Relaxed point defects in CuSi2AlP4 (I-4)

Each is one defect in a periodic cell, named by the atoms that it adds and removes. Nearby atoms may have rearranged, and its site needn't be the most stable one. Unless it was free, the lattice is the bulk crystal's, which may come from another functional.

One interstitial H atom (Al6Cu6HP24Si12, charge +1), relaxed in r2SCAN:
49
Lattice="2.6595 -7.9785 -5.2209 2.6595 7.9785 -5.2209 7.9785 -2.6595 5.2209" pbc="T T T"
Al 5.358 -2.641 -7.804
P 6.71 -1.25 -6.45
P 3.974 -4.004 -6.449
P 3.972 1.305 -6.448
Si 5.349 -5.294 -5.215
Cu 2.676 -2.621 -5.199
Cu 7.998 -2.629 -5.189
Si 5.34 0.025 -5.2
Cu 2.682 2.689 -5.188
Si 10.594 0.094 -5.135
Cu 2.964 7.66 -4.872
P 4.103 -6.641 -3.898
P 11.884 -3.963 -3.898
P 6.608 -3.92 -3.946
P 4.069 -1.346 -3.946
P 9.374 -1.348 -3.929
P 6.612 1.394 -3.938
P 4.07 3.973 -3.941
Al 7.943 5.269 -2.657
Si 5.355 -7.967 -2.562
Al 2.677 -5.292 -2.57
Al 7.999 -5.275 -2.603
Si 5.337 -2.637 -2.592
Si 10.653 -2.619 -2.566
Al 2.7 0.034 -2.61
Al 7.984 0.026 -2.588
Si 5.335 2.677 -2.595
Si 10.657 2.67 -2.58
P 9.193 -9.035 -1.422
P 1.366 -1.396 -1.274
P 6.624 -6.648 -1.239
P 4.066 -3.922 -1.237
P 9.36 -3.904 -1.24
P 6.621 -1.36 -1.242
P 4.047 1.408 -1.245
P 9.366 1.4 -1.241
P 6.61 3.96 -1.236
H 10.156 -9.701 -0.591
Cu 5.339 -5.29 0.042
Si 2.702 -2.659 0.017
Si 7.989 -2.629 0.005
Cu 5.332 0.022 0.017
Si 7.992 2.684 -0.013
P 6.708 1.337 1.243
P 9.289 -6.571 1.292
P 6.748 -4.016 1.279
P 3.952 -1.261 1.275
P 9.273 -1.27 1.272
Si 8.053 0.114 2.546

One interstitial H atom (Al6Cu6HP24Si12, charge -1), loosely relaxed in r2SCAN:
49
Lattice="2.6595 -7.9785 -5.2209 2.6595 7.9785 -5.2209 7.9785 -2.6595 5.2209" pbc="T T T"
Al 5.474 -2.604 -7.976
P 3.997 -3.973 -6.54
P 6.71 -1.262 -6.471
P 3.971 1.265 -6.507
Si 5.301 -5.292 -5.247
Cu 7.981 -2.664 -5.204
Si 5.326 -0.01 -5.228
Si 5.054 5.492 -4.982
P 4.026 -6.657 -3.97
P 6.563 -3.93 -3.954
P 11.907 -3.925 -3.997
P 4.045 -1.362 -3.966
P 9.379 -1.369 -3.971
P 6.616 1.343 -3.963
H 4.01 6.284 -3.979
P 4.048 3.768 -3.936
Si 5.321 -7.951 -2.607
Al 2.682 -5.264 -2.588
Al 7.963 -5.299 -2.626
Si 5.261 -2.674 -2.57
Si 10.652 -2.666 -2.627
Al 2.646 0.003 -2.638
Al 7.989 -0.025 -2.622
Si 5.344 2.584 -2.589
P 9.315 -9.181 -1.295
P 9.337 -3.921 -1.272
P 6.603 -1.383 -1.269
P 1.221 -1.318 -1.32
P 9.346 1.389 -1.278
P 6.607 3.933 -1.271
P 6.573 -6.635 -1.25
P 3.895 -3.806 -1.19
P 4.01 1.357 -1.243
Cu 10.58 -10.55 -0.049
Si 7.949 -7.935 -0.022
Cu 10.643 -5.315 -0.016
Cu 5.239 -5.249 -0.028
Si 7.956 -2.656 -0.007
Cu 10.612 -0.05 -0.044
Cu 5.333 -0.002 0.015
Si 7.978 2.673 -0.017
P 9.245 -6.599 1.247
P 6.675 -4.024 1.245
P 3.954 -1.261 1.297
P 9.226 -1.284 1.253
P 6.708 1.312 1.252
Si 7.97 -5.302 2.583
Al 5.318 -2.646 2.603
Si 7.993 0.047 2.607
